Relaxed structures from a DFT study of an adlayer of NO on Co/Si-terminated CoSi(100)

They can include metastable forms and reference structures, such as a clean host or a free molecule. Learned potentials proposed many of the starting structures, and made any amorphous part.

A slab (Co48N16O16Si48), relaxed in rev-vdW-DF2 with the first 48 atoms held:
128
Lattice="12.4992 0 0 -3.1248 9.3744 0 0 0 25" pbc="T T F"
Co 0 2.219 6
Co 6.25 2.219 6
Co 3.125 5.344 6
Co 9.374 5.344 6
Co 0 8.469 6
Co 6.25 8.469 6
Si 0.983 0 6.055
Si 7.232 0 6.055
Si 4.107 3.125 6.055
Si 10.357 3.125 6.055
Si 0.983 6.25 6.055
Si 7.232 6.25 6.055
Si 4.687 0.58 6.874
Si 10.937 0.58 6.874
Co 2.468 1.562 6.929
Co 8.718 1.562 6.929
Si 1.562 3.704 6.874
Si 7.812 3.704 6.874
Co -0.657 4.687 6.929
Co 5.593 4.687 6.929
Si -1.562 6.829 6.874
Si 4.687 6.829 6.874
Co 2.468 7.812 6.929
Co 8.718 7.812 6.929
Co 4.687 2.468 8.21
Co 10.937 2.468 8.21
Co 1.562 5.593 8.21
Co 7.812 5.593 8.21
Co -1.562 8.718 8.21
Co 4.687 8.718 8.21
Si 0.58 1.562 8.264
Si 6.829 1.562 8.264
Si 3.704 4.687 8.264
Si 9.954 4.687 8.264
Si 0.58 7.812 8.264
Si 6.829 7.812 8.264
Co 5.344 0 9.139
Co 11.594 0 9.139
Si 3.125 0.983 9.084
Si 9.374 0.983 9.084
Co 2.219 3.125 9.139
Co 8.469 3.125 9.139
Si 0 4.107 9.084
Si 6.25 4.107 9.084
Co -0.906 6.25 9.139
Co 5.344 6.25 9.139
Si 3.125 7.232 9.084
Si 9.374 7.232 9.084
Co 0.012 2.232 10.419
Co 6.261 2.227 10.426
Co 3.108 5.345 10.435
Co 9.365 5.349 10.434
Co 0.023 8.476 10.393
Co 6.275 8.479 10.392
Si 0.981 0.029 10.462
Si 7.232 0.027 10.46
Si 4.091 3.125 10.528
Si 10.343 3.126 10.521
Si 0.98 6.247 10.515
Si 7.229 6.249 10.501
Si 4.707 0.526 11.267
Si 10.967 0.525 11.263
Si 1.565 3.718 11.297
Si 7.804 3.71 11.306
Co -0.668 4.722 11.344
Co 5.56 4.722 11.343
Si -1.575 6.896 11.269
Si 4.667 6.887 11.266
Co 2.431 1.608 11.376
Co 8.688 1.613 11.391
Co 2.446 7.809 11.409
Co 8.7 7.81 11.416
Co -1.51 8.829 12.54
Co 4.742 8.808 12.528
Co 4.694 2.286 12.602
Co 10.943 2.272 12.593
Si 3.645 4.923 12.717
Si 9.904 4.947 12.696
Co 7.717 5.489 12.715
Si 0.615 1.684 12.801
Si 6.845 1.655 12.766
Co 1.466 5.48 12.78
Si 0.636 7.784 12.81
Si 6.884 7.769 12.803
Si 3.137 0.91 13.534
Si 9.402 0.856 13.526
Si -0.199 4.033 13.507
Co -0.966 6.368 13.52
Co 5.285 6.357 13.524
Si 6.044 4.123 13.57
Si 3.398 7.621 13.778
Si 9.632 7.609 13.761
N 4.257 3.683 13.922
N 10.519 3.725 13.908
Co 8.052 3.144 14.239
N 8.375 6.388 14.334
N 2.107 6.455 14.364
Co 5.786 0.496 14.508
Co 12.003 0.53 14.513
N 0.975 8.838 14.452
N 7.247 8.787 14.455
Co 1.631 3.287 14.612
N 8.467 1.516 15.012
O 9.755 3.608 15.031
N 2.196 1.553 15.052
O 3.561 3.555 15.069
N -0.936 6.189 15.185
N 5.31 6.213 15.196
N 6.868 3.828 15.332
N 3.521 8.549 15.386
N -2.764 8.561 15.361
O 8.045 6.244 15.505
O 1.752 6.393 15.538
O 0.494 8.401 15.544
O 6.767 8.374 15.554
N 11.593 1.408 15.945
N 5.388 1.358 15.956
N 1.007 3.789 16.099
O 2.323 1.174 16.197
O 8.53 1.27 16.194
O -1.18 6.015 16.3
O 5.067 6.062 16.314
O 6.568 3.57 16.459
O -2.391 8.482 16.503
O 3.88 8.492 16.533
O 5.036 1.094 17.026
O 11.216 1.132 17.008
O 0.589 3.485 17.135

A slab (Co48N16O16Si48), relaxed in rev-vdW-DF2 with the first 48 atoms held:
128
Lattice="12.4992 0 0 -3.1248 9.3744 0 0 0 25" pbc="T T F"
Co 0 2.219 6
Co 6.25 2.219 6
Co 3.125 5.344 6
Co 9.374 5.344 6
Co 0 8.469 6
Co 6.25 8.469 6
Si 0.983 0 6.055
Si 7.232 0 6.055
Si 4.107 3.125 6.055
Si 10.357 3.125 6.055
Si 0.983 6.25 6.055
Si 7.232 6.25 6.055
Si 4.687 0.58 6.874
Si 10.937 0.58 6.874
Co 2.468 1.562 6.929
Co 8.718 1.562 6.929
Si 1.562 3.704 6.874
Si 7.812 3.704 6.874
Co -0.657 4.687 6.929
Co 5.593 4.687 6.929
Si -1.562 6.829 6.874
Si 4.687 6.829 6.874
Co 2.468 7.812 6.929
Co 8.718 7.812 6.929
Co 4.687 2.468 8.21
Co 10.937 2.468 8.21
Co 1.562 5.593 8.21
Co 7.812 5.593 8.21
Co -1.562 8.718 8.21
Co 4.687 8.718 8.21
Si 0.58 1.562 8.264
Si 6.829 1.562 8.264
Si 3.704 4.687 8.264
Si 9.954 4.687 8.264
Si 0.58 7.812 8.264
Si 6.829 7.812 8.264
Co 5.344 0 9.139
Co 11.594 0 9.139
Si 3.125 0.983 9.084
Si 9.374 0.983 9.084
Co 2.219 3.125 9.139
Co 8.469 3.125 9.139
Si 0 4.107 9.084
Si 6.25 4.107 9.084
Co -0.906 6.25 9.139
Co 5.344 6.25 9.139
Si 3.125 7.232 9.084
Si 9.374 7.232 9.084
Si 7.245 0.038 10.445
Co 3.122 5.327 10.428
Co 9.383 5.333 10.404
Co 0.003 8.473 10.402
Co 6.264 8.477 10.398
Si 0.985 0.023 10.473
Co 0.017 2.224 10.452
Co 6.258 2.228 10.482
Si 4.092 3.119 10.518
Si 10.368 3.111 10.509
Si 0.986 6.246 10.477
Si 7.233 6.249 10.459
Si 4.685 6.848 11.229
Si -1.575 6.852 11.239
Si 4.633 0.608 11.308
Si 10.925 0.582 11.311
Si 1.594 3.696 11.302
Si 7.859 3.694 11.302
Co 2.455 7.808 11.349
Co 8.706 7.814 11.331
Co -0.638 4.724 11.351
Co 5.579 4.719 11.377
Co 2.407 1.562 11.483
Co 8.734 1.581 11.462
Co 4.718 8.704 12.525
Si 9.992 4.856 12.622
Co 7.752 5.563 12.588
Co -1.577 8.643 12.575
Si 6.806 1.418 12.745
Co 10.97 2.441 12.697
Co 4.623 2.508 12.705
Si 3.729 4.806 12.697
Co 1.531 5.554 12.705
Si 0.549 7.741 12.676
Si 6.822 7.735 12.679
Si 0.554 1.379 12.873
Si 0.035 3.995 13.425
Si 3.238 7.252 13.448
Si 6.266 4.037 13.47
Co 2.225 9.267 13.533
Si 3.144 0.569 13.637
Si 9.419 0.589 13.613
Si 9.291 7.067 13.557
Co 8.464 9.161 13.616
Co 8.789 3.382 13.722
Co -1.045 6.377 13.813
Co 5.295 6.415 13.837
Co 2.427 3.418 14.008
N 7.062 2.512 14.266
N 9.947 2.149 14.442
N 1.969 6.502 14.426
N 1.09 2.14 14.501
N 3.738 2.113 14.451
N -0.724 4.873 14.841
N 5.547 4.912 14.872
N 8.559 6.231 15.083
N 8.753 4.399 15.238
N 2.457 9.296 15.202
N -0.94 7.386 15.343
N -0.455 9.18 15.314
N 5.768 9.244 15.307
N 8.628 9.254 15.284
N 5.367 7.408 15.371
O 6.857 2.134 15.457
O 4.338 2.156 15.55
O 0.674 1.91 15.63
O 10.472 2.225 15.57
N 2.456 4.089 15.639
O 1.731 6.258 15.603
O -0.775 4.658 16.028
O 7.937 6.616 16.035
O 5.517 4.713 16.066
O 2.526 8.986 16.313
O 2.454 0.272 16.385
O 8.738 0.324 16.386
O 8.591 4.123 16.361
O -1.291 7.176 16.447
O 8.624 9.072 16.423
O 5.026 7.207 16.476
O 2.28 3.662 16.698

A slab (Co48N16O16Si48), relaxed in rev-vdW-DF2 with the first 48 atoms held:
128
Lattice="12.4992 0 0 -3.1248 9.3744 0 0 0 25" pbc="T T F"
Co 0 2.219 6
Co 6.25 2.219 6
Co 3.125 5.344 6
Co 9.374 5.344 6
Co 0 8.469 6
Co 6.25 8.469 6
Si 0.983 0 6.055
Si 7.232 0 6.055
Si 4.107 3.125 6.055
Si 10.357 3.125 6.055
Si 0.983 6.25 6.055
Si 7.232 6.25 6.055
Si 4.687 0.58 6.874
Si 10.937 0.58 6.874
Co 2.468 1.562 6.929
Co 8.718 1.562 6.929
Si 1.562 3.704 6.874
Si 7.812 3.704 6.874
Co -0.657 4.687 6.929
Co 5.593 4.687 6.929
Si -1.562 6.829 6.874
Si 4.687 6.829 6.874
Co 2.468 7.812 6.929
Co 8.718 7.812 6.929
Co 4.687 2.468 8.21
Co 10.937 2.468 8.21
Co 1.562 5.593 8.21
Co 7.812 5.593 8.21
Co -1.562 8.718 8.21
Co 4.687 8.718 8.21
Si 0.58 1.562 8.264
Si 6.829 1.562 8.264
Si 3.704 4.687 8.264
Si 9.954 4.687 8.264
Si 0.58 7.812 8.264
Si 6.829 7.812 8.264
Co 5.344 0 9.139
Co 11.594 0 9.139
Si 3.125 0.983 9.084
Si 9.374 0.983 9.084
Co 2.219 3.125 9.139
Co 8.469 3.125 9.139
Si 0 4.107 9.084
Si 6.25 4.107 9.084
Co -0.906 6.25 9.139
Co 5.344 6.25 9.139
Si 3.125 7.232 9.084
Si 9.374 7.232 9.084
Co 0.013 2.232 10.418
Co 6.262 2.232 10.418
Co 3.11 5.348 10.438
Co 9.359 5.348 10.438
Co 0.024 8.476 10.395
Co 6.274 8.475 10.396
Si 0.982 0.029 10.461
Si 7.231 0.029 10.461
Si 4.09 3.128 10.521
Si 10.34 3.127 10.521
Si 0.979 6.249 10.516
Si 7.229 6.249 10.516
Si 4.715 0.521 11.263
Si 10.964 0.521 11.263
Si 1.563 3.72 11.297
Si 7.813 3.721 11.297
Co -0.678 4.723 11.343
Co 5.572 4.723 11.343
Si -1.579 6.892 11.272
Si 4.67 6.892 11.273
Co 2.432 1.612 11.376
Co 8.681 1.612 11.376
Co 2.45 7.809 11.418
Co 8.699 7.809 11.419
Co -1.505 8.827 12.536
Co 4.744 8.828 12.538
Co 4.694 2.275 12.583
Co 10.943 2.275 12.583
Si 3.641 4.937 12.716
Si 9.892 4.936 12.716
Si 0.613 1.682 12.792
Si 6.864 1.683 12.794
Co 1.458 5.485 12.775
Co 7.709 5.485 12.776
Si 0.634 7.781 12.816
Si 6.883 7.781 12.816
Si 3.134 0.916 13.53
Si 9.383 0.916 13.531
Si -0.205 4.031 13.5
Si 6.044 4.032 13.5
Co -0.968 6.357 13.527
Co 5.281 6.357 13.528
Si 3.399 7.617 13.773
Si 9.649 7.619 13.771
N 4.257 3.692 13.903
N 10.507 3.692 13.904
N 2.101 6.46 14.365
N 8.352 6.46 14.364
Co 5.755 0.527 14.501
Co 12.002 0.527 14.499
N 0.964 8.845 14.45
N 7.211 8.844 14.452
Co 1.643 3.3 14.6
Co 7.892 3.301 14.601
N 2.197 1.569 15.045
N 8.449 1.57 15.045
O 3.561 3.571 15.059
O 9.812 3.571 15.059
N -0.939 6.183 15.191
N 5.314 6.179 15.192
N -2.761 8.575 15.365
N 3.492 8.575 15.367
O 1.745 6.4 15.538
O 7.999 6.399 15.538
O 0.494 8.412 15.548
O 6.743 8.41 15.55
N 5.365 1.432 15.925
N 11.613 1.431 15.924
N 1.02 3.807 16.088
N 7.271 3.806 16.09
O 2.322 1.192 16.192
O 8.576 1.193 16.192
O -1.188 6.018 16.308
O 5.065 6.013 16.308
O -2.401 8.499 16.512
O 3.862 8.503 16.51
O 5.031 1.169 17.006
O 11.29 1.169 17.008
O 0.683 3.488 17.15
O 6.935 3.485 17.152

A slab (Co48N18O18Si48), relaxed in rev-vdW-DF2 with the first 48 atoms held:
132
Lattice="12.4992 0 0 -3.1248 9.3744 0 0 0 25" pbc="T T F"
Co 0 2.219 6
Co 6.25 2.219 6
Co 3.125 5.344 6
Co 9.374 5.344 6
Co 0 8.469 6
Co 6.25 8.469 6
Si 0.983 0 6.055
Si 7.232 0 6.055
Si 4.107 3.125 6.055
Si 10.357 3.125 6.055
Si 0.983 6.25 6.055
Si 7.232 6.25 6.055
Si 4.687 0.58 6.874
Si 10.937 0.58 6.874
Co 2.468 1.562 6.929
Co 8.718 1.562 6.929
Si 1.562 3.704 6.874
Si 7.812 3.704 6.874
Co -0.657 4.687 6.929
Co 5.593 4.687 6.929
Si -1.562 6.829 6.874
Si 4.687 6.829 6.874
Co 2.468 7.812 6.929
Co 8.718 7.812 6.929
Co 4.687 2.468 8.21
Co 10.937 2.468 8.21
Co 1.562 5.593 8.21
Co 7.812 5.593 8.21
Co -1.562 8.718 8.21
Co 4.687 8.718 8.21
Si 0.58 1.562 8.264
Si 6.829 1.562 8.264
Si 3.704 4.687 8.264
Si 9.954 4.687 8.264
Si 0.58 7.812 8.264
Si 6.829 7.812 8.264
Co 5.344 0 9.139
Co 11.594 0 9.139
Si 3.125 0.983 9.084
Si 9.374 0.983 9.084
Co 2.219 3.125 9.139
Co 8.469 3.125 9.139
Si 0 4.107 9.084
Si 6.25 4.107 9.084
Co -0.906 6.25 9.139
Co 5.344 6.25 9.139
Si 3.125 7.232 9.084
Si 9.374 7.232 9.084
Si 0.995 0.022 10.415
Co -0.027 2.232 10.439
Co 6.293 2.205 10.409
Si 4.12 3.147 10.415
Co 9.418 5.33 10.409
Co 3.098 5.357 10.439
Si 7.245 6.272 10.415
Co 0.044 8.455 10.409
Co 6.223 8.482 10.439
Si 10.344 3.108 10.555
Si 0.969 6.233 10.555
Si 4.094 9.357 10.555
Si 4.699 0.583 11.269
Si 10.914 0.564 11.301
Co 2.474 1.602 11.315
Si 1.539 3.688 11.3
Si 7.823 3.708 11.27
Co 5.598 4.726 11.315
Si -1.551 6.833 11.269
Si 4.664 6.814 11.301
Co 8.723 7.851 11.315
Co 8.688 1.549 11.576
Co -0.687 4.674 11.574
Co 2.438 7.798 11.576
Co 4.668 2.479 12.463
Co 7.793 5.604 12.463
Co -1.582 8.729 12.463
Si 0.634 1.472 12.639
Si 3.759 4.596 12.639
Si 6.884 7.721 12.639
Si 6.744 1.743 12.711
Si 9.869 4.869 12.711
Si 0.494 7.992 12.711
Co 10.986 2.265 12.798
Co 1.61 5.389 12.797
Co 4.736 8.514 12.796
Si 3.052 0.901 13.564
Si 6.177 4.026 13.564
Si 9.302 7.151 13.564
Si 9.236 0.913 13.697
Si -0.137 4.039 13.695
Si 2.986 7.163 13.697
Co 2.493 3.072 13.821
Co 5.618 6.197 13.822
Co 8.742 9.322 13.822
Co 5.249 0.326 13.863
Co 8.375 3.451 13.862
Co -1.001 6.575 13.862
N 10.996 2.869 14.552
N 1.628 5.993 14.55
N 4.75 9.117 14.551
N 10.379 0.029 14.869
N 1.004 3.153 14.868
N 4.13 6.279 14.869
N 8.456 2.024 14.978
N -0.918 5.148 14.978
N 2.207 8.274 14.98
N 0.402 0.196 15.306
N 2.36 0.345 15.277
N 5.507 1.436 15.296
N 3.527 3.321 15.305
N 5.486 3.471 15.278
N 8.632 4.561 15.295
N 6.652 6.446 15.305
N 8.611 6.596 15.277
N -0.742 7.684 15.295
O 10.957 2.609 15.719
O 1.585 5.731 15.717
O 4.709 8.857 15.717
O 0.852 2.981 16.059
O 3.977 6.107 16.06
O 7.101 9.234 16.061
O 8.38 1.866 16.174
O -0.994 4.989 16.174
O 2.13 8.115 16.176
O 0.168 0.294 16.447
O 2.682 0.625 16.39
O 5.699 1.221 16.43
O 3.292 3.42 16.446
O 5.807 3.752 16.39
O 8.824 4.345 16.429
O 6.418 6.546 16.447
O 8.933 6.876 16.39
O -0.549 7.468 16.429

A slab (Co48N18O18Si48), relaxed in rev-vdW-DF2 with the first 48 atoms held:
132
Lattice="12.4992 0 0 -3.1248 9.3744 0 0 0 25" pbc="T T F"
Co 0 2.219 6
Co 6.25 2.219 6
Co 3.125 5.344 6
Co 9.374 5.344 6
Co 0 8.469 6
Co 6.25 8.469 6
Si 0.983 0 6.055
Si 7.232 0 6.055
Si 4.107 3.125 6.055
Si 10.357 3.125 6.055
Si 0.983 6.25 6.055
Si 7.232 6.25 6.055
Si 4.687 0.58 6.874
Si 10.937 0.58 6.874
Co 2.468 1.562 6.929
Co 8.718 1.562 6.929
Si 1.562 3.704 6.874
Si 7.812 3.704 6.874
Co -0.657 4.687 6.929
Co 5.593 4.687 6.929
Si -1.562 6.829 6.874
Si 4.687 6.829 6.874
Co 2.468 7.812 6.929
Co 8.718 7.812 6.929
Co 4.687 2.468 8.21
Co 10.937 2.468 8.21
Co 1.562 5.593 8.21
Co 7.812 5.593 8.21
Co -1.562 8.718 8.21
Co 4.687 8.718 8.21
Si 0.58 1.562 8.264
Si 6.829 1.562 8.264
Si 3.704 4.687 8.264
Si 9.954 4.687 8.264
Si 0.58 7.812 8.264
Si 6.829 7.812 8.264
Co 5.344 0 9.139
Co 11.594 0 9.139
Si 3.125 0.983 9.084
Si 9.374 0.983 9.084
Co 2.219 3.125 9.139
Co 8.469 3.125 9.139
Si 0 4.107 9.084
Si 6.25 4.107 9.084
Co -0.906 6.25 9.139
Co 5.344 6.25 9.139
Si 3.125 7.232 9.084
Si 9.374 7.232 9.084
Co -0.024 2.236 10.414
Co 6.282 2.2 10.404
Si 4.116 3.14 10.419
Co 9.424 5.342 10.416
Co 3.098 5.353 10.44
Si 7.25 6.267 10.419
Co 0.012 8.45 10.435
Co 6.218 8.47 10.432
Si 10.347 3.128 10.526
Si -2.139 9.373 10.459
Si 4.092 9.352 10.549
Si 0.963 6.232 10.558
Si 4.693 0.581 11.261
Si 10.906 0.585 11.256
Co 2.458 1.585 11.306
Si 1.547 3.697 11.277
Si 7.813 3.695 11.261
Co 5.594 4.715 11.315
Si 4.663 6.805 11.311
Si -1.54 6.86 11.336
Co 8.798 7.798 11.323
Co 8.68 1.55 11.538
Co -0.664 4.696 11.558
Co 2.425 7.791 11.57
Co 4.668 2.461 12.47
Co 7.803 5.573 12.459
Si 0.591 1.595 12.617
Si 3.759 4.579 12.645
Si 6.895 7.732 12.607
Si 6.758 1.706 12.709
Si 9.886 4.784 12.69
Si 0.507 8.002 12.713
Co -1.583 8.829 12.69
Co 10.924 2.38 12.752
Co 1.62 5.375 12.809
Co 4.714 8.524 12.79
Co 8.432 9.32 13.41
Si 3.132 0.964 13.576
Si 6.176 4.007 13.559
Si 9.279 6.998 13.622
Si 9.308 0.908 13.677
Si -0.059 3.992 13.699
Si 3.005 7.181 13.705
Co 5.64 6.19 13.788
Co -0.911 6.516 13.82
Co 5.301 0.315 13.894
Co 2.491 3.075 13.868
Co 8.36 3.417 13.861
N -2.627 8.604 14.324
N 10.978 2.918 14.549
N 4.997 9.04 14.535
N 1.656 5.991 14.559
N 4.154 6.251 14.834
N 10.553 0.174 14.876
N 0.991 3.019 14.893
N 8.461 1.983 14.96
N -0.862 5.09 14.96
N 2.338 8.281 15.034
N 5.631 1.457 15.292
N 3.53 3.299 15.337
N 5.496 3.48 15.283
N 8.611 4.503 15.314
N 6.651 6.427 15.3
N 8.584 6.512 15.31
N 3 0.208 15.371
N -0.498 7.57 15.372
O -2.323 8.954 15.487
O 10.936 2.628 15.703
O 1.656 5.664 15.712
O 4.91 8.786 15.706
O 0.816 2.661 16.037
O 4.003 6.041 16.018
O 7.425 9.276 16.047
O 8.424 1.818 16.157
O -0.962 4.954 16.16
O 2.307 8.127 16.233
O 5.78 1.25 16.436
O 5.819 3.771 16.392
O 8.832 4.28 16.441
O 6.388 6.572 16.43
O 8.919 6.807 16.415
O 3.276 0.457 16.482
O 3.301 3.337 16.485
O -0.201 7.293 16.46

A slab (Co48N18O18Si48), relaxed in rev-vdW-DF2 with the first 48 atoms held:
132
Lattice="12.4992 0 0 -3.1248 9.3744 0 0 0 25" pbc="T T F"
Co 0 2.219 6
Co 6.25 2.219 6
Co 3.125 5.344 6
Co 9.374 5.344 6
Co 0 8.469 6
Co 6.25 8.469 6
Si 0.983 0 6.055
Si 7.232 0 6.055
Si 4.107 3.125 6.055
Si 10.357 3.125 6.055
Si 0.983 6.25 6.055
Si 7.232 6.25 6.055
Si 4.687 0.58 6.874
Si 10.937 0.58 6.874
Co 2.468 1.562 6.929
Co 8.718 1.562 6.929
Si 1.562 3.704 6.874
Si 7.812 3.704 6.874
Co -0.657 4.687 6.929
Co 5.593 4.687 6.929
Si -1.562 6.829 6.874
Si 4.687 6.829 6.874
Co 2.468 7.812 6.929
Co 8.718 7.812 6.929
Co 4.687 2.468 8.21
Co 10.937 2.468 8.21
Co 1.562 5.593 8.21
Co 7.812 5.593 8.21
Co -1.562 8.718 8.21
Co 4.687 8.718 8.21
Si 0.58 1.562 8.264
Si 6.829 1.562 8.264
Si 3.704 4.687 8.264
Si 9.954 4.687 8.264
Si 0.58 7.812 8.264
Si 6.829 7.812 8.264
Co 5.344 0 9.139
Co 11.594 0 9.139
Si 3.125 0.983 9.084
Si 9.374 0.983 9.084
Co 2.219 3.125 9.139
Co 8.469 3.125 9.139
Si 0 4.107 9.084
Si 6.25 4.107 9.084
Co -0.906 6.25 9.139
Co 5.344 6.25 9.139
Si 3.125 7.232 9.084
Si 9.374 7.232 9.084
Co -0.031 2.231 10.422
Co 6.295 2.19 10.411
Si 4.122 3.136 10.42
Co 3.103 5.35 10.443
Co 9.411 5.345 10.413
Si 7.245 6.256 10.428
Co 0.011 8.461 10.437
Co 6.213 8.47 10.433
Si 0.982 0.006 10.454
Si 10.342 3.123 10.532
Si 0.974 6.245 10.538
Si 4.094 9.345 10.56
Si 4.695 0.577 11.263
Si 10.896 0.595 11.262
Co 2.452 1.59 11.323
Si 1.546 3.7 11.26
Si 7.829 3.684 11.262
Co 5.605 4.704 11.327
Si 4.663 6.795 11.312
Si -1.548 6.879 11.317
Co 8.786 7.801 11.319
Co -0.661 4.727 11.452
Co 8.696 1.549 11.61
Co 2.426 7.784 11.581
Co 4.682 2.454 12.468
Co 7.816 5.548 12.48
Si 0.575 1.585 12.625
Si 3.756 4.559 12.648
Si 6.885 7.702 12.599
Si 6.742 1.666 12.712
Si 9.936 4.843 12.68
Si 0.5 8.007 12.709
Co -1.598 8.831 12.685
Co 10.97 2.463 12.781
Co 1.6 5.363 12.795
Co 4.703 8.471 12.834
Co 8.387 9.319 13.392
Si 3.124 0.948 13.577
Si -0.043 3.971 13.595
Si 6.234 3.985 13.564
Si 9.271 7.031 13.632
Si 9.204 0.833 13.727
Si 2.968 7.149 13.72
Co 2.469 3.046 13.848
Co 5.647 6.156 13.796
Co -0.91 6.51 13.794
Co 5.278 0.288 13.898
Co 8.528 3.458 13.927
N -2.637 8.643 14.322
N 10.398 2.716 14.578
N 1.621 5.955 14.557
N 4.981 8.888 14.61
N -0.954 4.997 14.838
N 4.133 6.192 14.813
N 10.481 0.127 14.862
N 0.946 3.045 14.859
N 8.268 1.882 14.971
N 2.303 8.253 15.038
N 5.577 1.427 15.312
N 3.496 3.266 15.322
N 5.516 3.444 15.28
N 6.64 6.426 15.309
N 8.583 6.541 15.337
N -0.497 7.488 15.344
N 2.857 0.162 15.427
N 8.588 4.538 15.38
O -2.337 9.016 15.486
O 10.67 2.631 15.734
O 1.608 5.617 15.706
O 4.869 8.68 15.784
O 0.768 2.739 16.017
O -1.006 4.869 16.048
O 3.983 5.977 15.999
O 10.558 0.093 16.065
O 8.313 1.784 16.18
O 2.268 8.097 16.239
O 5.816 3.736 16.395
O 6.368 6.601 16.434
O 8.896 6.877 16.435
O -0.243 7.191 16.439
O 3.186 0.398 16.52
O 5.718 1.223 16.457
O 3.281 3.28 16.471
O 8.795 4.304 16.506
